Relaxed crystal structures

YIrW3Se12 (P312), relaxed in HSE06+D3:
{"group": "P312", "cell": {"a": 11.142, "c": 5.795}, "sites": [["Ir", "1a", 0, 0, 0], ["Y", "1c", "1/3", "2/3", 0], ["W", "3j", 0.1518, -0.1518, 0], ["Se", "6l", 0.1962, 0.1686, 0.2525], ["Se", "6l", 0.1069, 0.4436, 0.2365]]}

WMoSe3S (P-3m1), relaxed in HSE06+D3:
{"group": "P-3m1", "cell": {"a": 3.204, "c": 24.729}, "sites": [["W", "2d", "1/3", "2/3", 0.1271], ["Mo", "2d", "1/3", "2/3", 0.6183], ["Se", "2d", "1/3", "2/3", 0.9408], ["Se", "2d", "1/3", "2/3", 0.8049], ["Se", "2d", "1/3", "2/3", 0.3139], ["S", "2d", "1/3", "2/3", 0.4427]]}

W4Mo5Se20S10 (C2), relaxed in HSE06+D3:
{"group": "C2", "cell": {"a": 9.533, "b": 16.417, "c": 11.526, "beta": 110.34}, "sites": [["W", "2a", 0, 0, 0], ["W", "2a", 0, 0.3347, 0], ["Mo", "2a", 0, 0.6663, 0], ["Mo", "4c", 0.3342, -0.0002, -0.0009], ["Mo", "4c", 0.3324, 0.3338, 0.0002], ["W", "4c", 0.3344, 0.6663, -0.0011], ["Se", "4c", 0.4004, 0.1105, 0.159], ["Se", "4c", 0.3997, 0.4447, 0.1592], ["Se", "4c", 0.401, 0.7781, 0.1587], ["Se", "4c", 0.0655, 0.7781, 0.1559], ["S", "4c", 0.0584, 0.1104, 0.1425], ["S", "4c", 0.0582, 0.4453, 0.1421], ["S", "4c", 0.7266, 0.1113, 0.1388], ["S", "4c", 0.7265, 0.4452, 0.1387], ["S", "4c", 0.7248, 0.7782, 0.1408], ["Se", "2b", 0, -0.0153, 0.5], ["Se", "2b", 0, 0.2291, 0.5], ["Se", "2b", 0, 0.4832, 0.5], ["Se", "2b", 0, 0.7383, 0.5], ["Se", "4c", 0.2022, 0.8949, 0.583], ["Se", "4c", 0.2949, 0.8946, 0.4214], ["Se", "4c", 0.2077, 0.1419, 0.5753], ["Se", "4c", 0.299, 0.1489, 0.4124]]}

W6Mo3Se26S16 (P3), relaxed in HSE06+D3:
{"group": "P3", "cell": {"a": 9.396, "c": 15.88}, "sites": [["W", "3d", 0.1122, 0.2243, 0.0009], ["Mo", "3d", 0.4466, 0.2237, 0.0008], ["W", "3d", 0.1099, 0.5545, 0], ["Se", "1a", 0, 0, 0.1097], ["S", "1b", "1/3", "2/3", 0.0975], ["S", "1c", "2/3", "1/3", 0.0995], ["S", "3d", 0.3358, 0.002, 0.0971], ["S", "3d", 0.6647, -0.0001, 0.0992], ["S", "1a", 0, 0, 0.9037], ["Se", "1b", "1/3", "2/3", 0.8907], ["S", "1c", "2/3", "1/3", 0.9022], ["S", "3d", 0.3335, 0.0018, 0.902], ["S", "3d", 0.6672, 0.0023, 0.9039], ["Se", "3d", 0.4352, 0.1733, 0.3345], ["Se", "3d", 0.2638, 0.4338, 0.3923], ["Se", "3d", 0.3076, 0.2269, 0.4463], ["Se", "3d", 0.6957, 0.7747, 0.2843], ["Se", "3d", 0.8983, 0.4932, 0.6658], ["Se", "3d", 0.0697, 0.2328, 0.6081], ["Se", "3d", 0.0261, 0.4398, 0.554], ["Se", "3d", 0.6376, 0.892, 0.7161]]}

W4Mo3Se24S14 (P3), relaxed in HSE06+D3:
{"group": "P3", "cell": {"a": 8.197, "c": 19.774}, "sites": [["W", "1a", 0, 0, 0], ["W", "3d", 0.1416, 0.428, -0.0004], ["Mo", "3d", 0.8577, 0.5711, -0.0005], ["S", "1b", "1/3", "2/3", 0.0784], ["S", "3d", 0.476, 0.0972, 0.0784], ["S", "3d", 0.1903, 0.2382, 0.0792], ["S", "1b", "1/3", "2/3", 0.9204], ["S", "3d", 0.4764, 0.0963, 0.9202], ["S", "3d", 0.1905, 0.2374, 0.9207], ["Se", "3d", 0.5305, 0.9552, 0.2245], ["Se", "3d", 0.1334, 0.3738, 0.2753], ["Se", "3d", 0.8084, 0.6279, 0.3926], ["Se", "3d", 0.5239, 0.0362, 0.444], ["Se", "3d", 0.1438, 0.2973, 0.5557], ["Se", "3d", 0.8574, 0.7057, 0.6073], ["Se", "3d", 0.5381, 0.9579, 0.7252], ["Se", "3d", 0.1312, 0.3793, 0.7759]]}

CdPtW3Se12 (P312), relaxed in HSE06+D3:
{"group": "P312", "cell": {"a": 10.93, "c": 5.744}, "sites": [["Pt", "1a", 0, 0, 0], ["Cd", "1c", "1/3", "2/3", 0], ["W", "3j", 0.1591, -0.1591, 0], ["Se", "6l", 0.1999, 0.1764, 0.2559], ["Se", "6l", 0.1012, 0.4488, 0.2417]]}

YIrW3Se12 (R3), relaxed in HSE06+D3:
{"group": "R3", "cell": {"a": 10.61, "c": 14.995}, "sites": [["Ir", "3a", 0, 0, -0.0138], ["Y", "3a", 0, 0, 0.2657], ["W", "9b", 0.2109, 0.3001, 0], ["Se", "9b", 0.2054, 0.1193, 0.0957], ["Se", "9b", 0.0348, 0.2019, -0.1152], ["Se", "9b", 0.1711, 0.4593, 0.0797], ["Se", "9b", 0.4401, 0.4406, -0.0555]]}
